Relaxed surfaces of NiIrTa (Pnma)

Miller indices refer to the conventional cell with roughly a = 5.4 Å, b = 3.9 Å, c = 8.1 Å. A slab's termination, or an adsorbate's site, needn't be the most stable one. Unless it was free, the lattice is the bulk crystal's, which may come from another functional.

A (100) slab (8 Ir, 8 Ni and 8 Ta atoms), relaxed in r2SCAN:
24
Lattice="3.9305 0 0 0 8.1448 0 0 0 24.4506" pbc="T T F"
Ni 0.983 6.213 7.669
Ta 0.983 0.833 7.806
Ir 0.983 3.598 7.853
Ta 2.948 5.024 8.692
Ir 2.948 7.645 8.677
Ni 2.948 2.09 8.996
Ni 0.983 6.063 10.225
Ta 0.983 3.251 10.334
Ir 0.983 0.621 10.364
Ir 2.948 4.676 11.379
Ta 2.948 7.298 11.383
Ni 2.948 1.999 11.667
Ni 0.983 6.146 12.784
Ta 0.983 0.847 13.068
Ir 0.983 3.468 13.071
Ta 2.948 4.893 14.116
Ir 2.948 7.524 14.087
Ni 2.948 2.082 14.226
Ni 0.983 6.055 15.455
Ir 0.983 0.5 15.774
Ta 0.983 3.121 15.759
Ir 2.948 4.547 16.597
Ta 2.948 7.312 16.645
Ni 2.948 1.931 16.782

A (013) slab (20 Ir, 20 Ni and 20 Ta atoms), relaxed in r2SCAN:
60
Lattice="5.3613 0 0 0 14.3309 0 0 0 24.1265" pbc="T T F"
Ta 3.588 5.206 7.526
Ta 4.454 12.372 7.526
Ir 3.547 0.525 7.566
Ni 4.816 2.864 7.622
Ir 4.495 7.69 7.566
Ni 3.226 10.029 7.622
Ta 0.847 0.65 7.739
Ni 2.172 2.906 7.659
Ir 0.987 5.3 7.711
Ta 1.833 7.815 7.739
Ni 0.509 10.072 7.659
Ir 1.694 12.465 7.711
Ta 3.498 1.933 9.647
Ta 4.544 9.098 9.647
Ir 4.472 4.392 9.776
Ni 0.586 6.816 9.815
Ni 3.24 6.771 9.759
Ir 3.57 11.558 9.776
Ni 4.802 13.937 9.759
Ni 2.095 13.982 9.815
Ir 0.831 2.059 9.903
Ir 1.85 9.224 9.903
Ta 1.822 4.519 9.971
Ta 0.859 11.684 9.971
Ta 4.532 5.883 11.937
Ta 3.509 13.048 11.937
Ir 4.502 1.15 11.998
Ni 3.241 3.557 12.034
Ir 3.54 8.316 11.998
Ni 4.8 10.722 12.034
Ni 0.561 3.609 12.092
Ir 1.821 6.015 12.128
Ni 2.12 10.774 12.092
Ir 0.859 13.181 12.128
Ta 1.852 1.283 12.19
Ta 0.829 8.448 12.19
Ta 4.502 2.647 14.156
Ir 3.511 5.107 14.224
Ta 3.539 9.812 14.156
Ir 4.531 12.272 14.224
Ni 3.266 0.349 14.312
Ni 4.776 7.515 14.312
Ni 0.56 0.394 14.368
Ir 1.791 2.773 14.35
Ni 2.121 7.559 14.368
Ir 0.889 9.939 14.35
Ta 0.818 5.233 14.479
Ta 1.863 12.398 14.479
Ir 3.668 1.866 16.416
Ta 3.528 6.516 16.387
Ir 4.374 9.031 16.416
Ta 4.514 13.681 16.387
Ni 2.135 4.302 16.505
Ni 4.852 4.259 16.467
Ni 3.19 11.425 16.467
Ni 0.546 11.467 16.505
Ta 0.907 1.959 16.6
Ir 0.867 6.64 16.561
Ta 1.773 9.125 16.6
Ir 1.814 13.806 16.561

A (101) slab (12 Ir, 12 Ni and 12 Ta atoms), relaxed in r2SCAN:
36
Lattice="3.9305 0 0 0 9.751 0 0 0 27.5745" pbc="T T F"
Ir 0.983 7.839 7.606
Ni 2.948 0.091 7.884
Ir 0.983 2.083 8.221
Ta 2.948 3.707 8.168
Ni 0.983 5.401 8.753
Ta 2.948 7.086 8.988
Ta 0.983 9.483 9.485
Ni 2.948 1.457 10.013
Ta 0.983 3.15 10.49
Ir 2.948 4.911 10.477
Ni 0.983 6.931 10.905
Ir 2.948 8.766 11.138
Ir 0.983 0.963 11.944
Ni 2.948 2.838 12.236
Ir 0.983 4.856 12.602
Ta 2.948 6.615 12.618
Ni 0.983 8.328 13.169
Ta 2.948 0.295 13.557
Ta 0.983 2.653 14.017
Ni 2.948 4.37 14.405
Ta 0.983 6.083 14.957
Ir 2.948 7.843 14.973
Ni 0.983 0.11 15.338
Ir 2.948 1.985 15.631
Ir 0.983 3.933 16.436
Ni 2.948 5.768 16.67
Ir 0.983 7.788 17.097
Ta 2.948 9.549 17.084
Ni 0.983 1.491 17.561
Ta 2.948 3.216 18.089
Ta 0.983 5.613 18.586
Ni 2.948 7.298 18.821
Ir 2.948 0.864 19.353
Ta 0.983 8.991 19.406
Ni 0.983 2.857 19.69
Ir 2.948 4.86 19.969

A (210) slab (20 Ir, 20 Ni and 20 Ta atoms), relaxed in r2SCAN:
60
Lattice="8.1448 0 0 0 9.5151 0 0 0 24.0534" pbc="T T F"
Ta 0.893 1.155 7.538
Ta 3.18 5.912 7.538
Ir 3.463 1.033 7.594
Ni 2.116 3.47 7.593
Ir 0.609 5.791 7.594
Ni 1.957 8.228 7.593
Ni 6.219 0.906 7.781
Ta 4.899 3.267 7.764
Ir 7.574 3.352 7.752
Ni 5.999 5.664 7.781
Ta 7.318 8.025 7.764
Ir 4.644 8.11 7.752
Ni 1.956 1.959 9.726
Ta 0.91 4.384 9.68
Ir 3.526 4.438 9.66
Ni 2.116 6.717 9.726
Ta 3.163 9.142 9.68
Ir 0.546 9.196 9.66
Ta 7.261 1.894 9.888
Ni 6.135 4.26 9.928
Ta 4.956 6.652 9.888
Ni 6.083 9.018 9.928
Ir 4.669 1.851 9.985
Ir 7.548 6.609 9.985
Ni 2.088 0.493 11.94
Ir 0.616 2.882 11.891
Ta 3.231 2.928 11.917
Ni 1.985 5.251 11.94
Ir 3.457 7.64 11.891
Ta 0.841 7.686 11.917
Ta 4.914 0.319 12.136
Ni 6.057 2.754 12.114
Ta 7.303 5.076 12.136
Ni 6.16 7.511 12.114
Ir 7.529 0.365 12.163
Ir 4.688 5.123 12.163
Ir 3.475 1.396 14.068
Ni 2.062 3.745 14.126
Ir 0.597 6.154 14.068
Ni 2.01 8.502 14.126
Ta 0.884 1.353 14.165
Ta 3.188 6.11 14.165
Ni 6.188 1.288 14.328
Ni 6.029 6.045 14.328
Ta 4.982 3.62 14.373
Ir 7.599 3.566 14.393
Ir 4.619 8.324 14.393
Ta 7.235 8.378 14.373
Ni 1.926 2.341 16.273
Ta 0.827 4.737 16.289
Ir 3.501 4.652 16.302
Ni 2.146 7.098 16.273
Ir 0.571 9.41 16.302
Ta 3.246 9.495 16.289
Ta 7.252 2.092 16.515
Ir 4.682 2.214 16.459
Ni 6.188 4.534 16.46
Ta 4.965 6.85 16.515
Ir 7.536 6.972 16.459
Ni 6.029 9.292 16.46

A (012) slab (32 Ir, 32 Ni and 32 Ta atoms), relaxed in r2SCAN:
96
Lattice="5.3613 0 0 0 22.6391 0 0 0 26.2711" pbc="T T F"
Ni 4.801 21.646 7.646
Ni 2.223 21.673 7.678
Ir 3.544 19.447 8.004
Ir 3.55 8.031 8.098
Ta 0.82 8.343 8.144
Ta 0.837 19.628 8.132
Ta 4.495 5.696 8.38
Ta 4.473 17.058 8.384
Ir 1.685 5.896 8.595
Ir 1.725 17.169 8.569
Ni 0.528 3.527 8.92
Ni 3.213 3.506 8.896
Ni 3.228 14.826 8.905
Ni 0.523 14.86 8.933
Ir 4.477 1.171 9.256
Ir 4.514 12.528 9.291
Ta 1.823 1.342 9.397
Ta 1.855 12.699 9.45
Ta 3.545 10.059 9.653
Ta 3.528 21.359 9.753
Ir 0.922 10.245 9.862
Ir 0.862 21.535 9.898
Ni 4.851 7.76 10.329
Ni 2.107 7.86 10.335
Ni 2.114 19.122 10.339
Ni 4.817 19.065 10.321
Ir 3.569 5.404 10.756
Ir 3.577 16.73 10.761
Ta 0.849 5.59 10.942
Ta 0.857 16.903 10.919
Ta 4.552 2.977 11.037
Ta 4.548 14.293 11.067
Ir 1.857 3.15 11.29
Ir 1.859 14.47 11.319
Ni 3.225 0.738 11.638
Ni 3.222 12.041 11.64
Ni 0.58 0.814 11.703
Ni 0.575 12.121 11.727
Ir 4.478 9.719 12.097
Ir 4.519 21.024 12.175
Ta 1.844 9.892 12.321
Ta 1.848 21.189 12.322
Ta 3.505 7.303 12.568
Ta 3.508 18.619 12.595
Ir 0.859 7.494 12.728
Ir 0.865 18.79 12.748
Ni 4.796 5.048 13.12
Ni 2.123 5.105 13.148
Ni 4.803 16.37 13.123
Ni 2.115 16.427 13.151
Ir 3.546 2.685 13.523
Ir 3.54 13.981 13.543
Ta 0.827 2.857 13.676
Ta 0.824 14.172 13.703
Ta 4.529 0.286 13.949
Ta 4.525 11.583 13.95
Ir 1.838 0.451 14.096
Ir 1.798 11.756 14.174
Ni 3.256 9.354 14.544
Ni 0.541 9.434 14.631
Ni 0.545 20.737 14.633
Ni 3.26 20.661 14.569
Ir 4.54 7.005 14.952
Ir 4.537 18.325 14.982
Ta 1.868 7.182 15.204
Ta 1.871 18.498 15.234
Ta 3.53 15.885 15.329
Ta 3.538 4.572 15.352
Ir 0.896 4.745 15.51
Ir 0.888 16.072 15.516
Ni 4.794 2.353 15.932
Ni 4.787 13.615 15.936
Ni 2.17 13.715 15.942
Ni 2.136 2.41 15.95
Ir 3.603 11.23 16.409
Ir 3.543 22.579 16.373
Ta 0.848 0.116 16.518
Ta 0.864 11.416 16.618
Ta 4.536 8.776 16.821
Ta 4.504 20.133 16.874
Ir 1.833 8.947 16.98
Ir 1.796 20.304 17.015
Ni 3.203 6.615 17.338
Ni 0.547 6.649 17.366
Ni 3.209 17.948 17.352
Ni 0.532 17.969 17.375
Ir 4.406 4.306 17.702
Ir 4.366 15.579 17.676
Ta 1.792 4.417 17.888
Ta 1.814 15.779 17.891
Ta 3.517 1.847 18.139
Ta 3.5 13.132 18.127
Ir 0.869 13.444 18.173
Ir 0.863 2.028 18.267
Ni 4.904 22.441 18.593
Ni 2.12 22.468 18.625

A (011) slab (12 Ir, 12 Ni and 12 Ta atoms), relaxed in r2SCAN:
36
Lattice="5.3613 0 0 0 9.0436 0 0 0 25.5562" pbc="T T F"
Ni 3.265 4.822 7.682
Ni 0.451 4.893 7.729
Ir 4.526 2.763 8.62
Ta 1.88 3.031 8.701
Ir 3.638 7.153 8.731
Ta 0.867 7.464 8.735
Ta 3.564 0.523 9.605
Ir 0.94 0.76 9.789
Ta 4.53 5.005 9.847
Ir 1.793 5.316 9.942
Ni 3.209 3.026 10.962
Ni 0.585 3.121 10.998
Ni 4.903 7.605 11.013
Ni 2.189 7.718 11.014
Ir 4.464 0.943 12.086
Ta 1.831 1.163 12.217
Ir 3.512 5.523 12.219
Ta 0.815 5.749 12.332
Ta 4.546 3.295 13.224
Ir 1.849 3.52 13.337
Ta 3.53 7.881 13.339
Ir 0.897 8.1 13.47
Ni 3.172 1.326 14.542
Ni 0.458 1.438 14.543
Ni 4.776 5.923 14.559
Ni 2.152 6.017 14.595
Ir 3.568 3.728 15.615
Ta 0.831 4.039 15.709
Ir 4.421 8.283 15.767
Ta 1.798 8.521 15.951
Ta 4.494 1.58 16.821
Ir 1.723 1.891 16.825
Ta 3.481 6.012 16.855
Ir 0.835 6.28 16.937
Ni 4.91 4.15 17.827
Ni 2.096 4.222 17.874

A (201) slab (20 Ir, 20 Ni and 20 Ta atoms), relaxed in r2SCAN:
60
Lattice="3.9305 0 0 0 17.1492 0 0 0 28.9393" pbc="T T F"
Ir 0.983 16.324 7.672
Ni 0.983 13.752 8.279
Ni 2.948 1.078 8.428
Ta 2.948 15.241 8.871
Ir 0.983 2.9 9.247
Ta 0.983 11.172 9.25
Ta 2.948 4.48 9.624
Ir 2.948 12.724 9.676
Ta 0.983 0.297 9.877
Ir 0.983 8.561 10.097
Ni 0.983 5.921 10.633
Ni 0.983 14.66 10.654
Ni 2.948 1.824 10.829
Ni 2.948 10.336 10.777
Ta 2.948 7.467 11.287
Ir 2.948 16.34 11.315
Ir 0.983 12.132 11.631
Ta 0.983 3.311 11.722
Ta 2.948 13.851 12.139
Ir 2.948 5.007 12.177
Ta 0.983 9.617 12.411
Ir 0.983 0.833 12.566
Ni 0.983 6.868 13.094
Ni 0.983 15.361 13.13
Ni 2.948 2.558 13.326
Ni 2.948 11.221 13.291
Ir 2.948 8.573 13.82
Ta 2.948 16.906 13.958
Ir 0.983 4.415 14.197
Ta 0.983 12.725 14.259
Ta 2.948 6.101 14.68
Ir 2.948 14.41 14.742
Ta 0.983 1.919 14.981
Ir 0.983 10.252 15.12
Ni 0.983 7.605 15.649
Ni 0.983 16.267 15.614
Ni 2.948 3.464 15.809
Ni 2.948 11.957 15.845
Ir 2.948 0.843 16.373
Ta 2.948 9.208 16.528
Ta 0.983 4.974 16.801
Ir 0.983 13.818 16.762
Ta 2.948 15.514 17.217
Ir 2.948 6.693 17.308
Ir 0.983 2.485 17.625
Ta 0.983 11.358 17.653
Ni 0.983 17.001 18.111
Ni 0.983 8.49 18.162
Ni 2.948 4.165 18.285
Ni 2.948 12.905 18.307
Ir 2.948 10.264 18.842
Ta 2.948 1.379 19.062
Ir 0.983 6.101 19.263
Ta 0.983 14.345 19.315
Ta 2.948 7.653 19.689
Ir 2.948 15.926 19.692
Ta 0.983 3.584 20.069
Ni 0.983 0.598 20.511
Ni 2.948 5.073 20.66
Ir 2.948 2.501 21.268

A (112) slab (20 Ir, 20 Ni and 20 Ta atoms), relaxed in r2SCAN:
60
Lattice="6.6477 0 0 -1.9999 10.3214 0 0 0 27.1311" pbc="T T F"
Ir -1.503 9.68 7.486
Ni 2.661 0.988 7.852
Ir 4.817 2.529 8.13
Ta 0.105 4.346 8.254
Ni 2.41 5.718 8.359
Ta 4.521 7.42 8.395
Ni 2.742 10.254 8.849
Ta 0.507 9.052 8.864
Ta 0.314 1.409 9.005
Ir 2.226 3.252 9.069
Ni 4.556 4.857 9.392
Ir 0.011 6.526 9.576
Ir 2.602 7.751 9.97
Ni 4.809 9.33 10.159
Ir 2.481 0.704 10.525
Ta 4.442 2.48 10.559
Ni 0.116 3.786 10.651
Ta 2.252 5.252 10.761
Ta 4.748 6.974 11.378
Ni 0.278 8.468 11.426
Ta 2.586 9.854 11.528
Ir -0.084 1.271 11.624
Ni 2.219 2.894 12.01
Ir 4.388 4.502 12.187
Ir 0.28 5.812 12.437
Ni 2.454 7.43 12.655
Ir 4.747 9.047 12.983
Ta 2.07 0.487 13.107
Ni 4.381 1.84 13.173
Ta -0.082 3.316 13.286
Ta 2.406 5.059 13.845
Ni 4.591 6.534 13.958
Ta 0.254 7.888 14.024
Ir 2.224 9.649 14.148
Ni -0.13 0.944 14.476
Ir 2.044 2.563 14.695
Ir 4.583 3.873 14.944
Ni 0.105 5.481 15.121
Ir 2.408 7.104 15.507
Ta 4.386 8.842 15.603
Ni 0.046 10.227 15.705
Ta 4.224 1.4 15.753
Ta 0.072 3.122 16.37
Ni 2.208 4.589 16.48
Ta 4.53 5.895 16.572
Ir -0.157 7.671 16.606
Ni 2.163 9.366 16.972
Ir 6.37 0.624 17.161
Ir 2.313 1.849 17.555
Ni 4.416 3.517 17.739
Ir 0.098 5.122 18.062
Ta 2.009 6.965 18.126
Ni 4.229 8.442 18.282
Ta -0.183 9.644 18.267
Ta 4.451 0.955 18.736
Ni -0.086 2.656 18.772
Ta 2.219 4.028 18.877
Ir 4.154 5.846 19.001
Ni -0.338 7.386 19.279
Ir 1.827 9.016 19.645
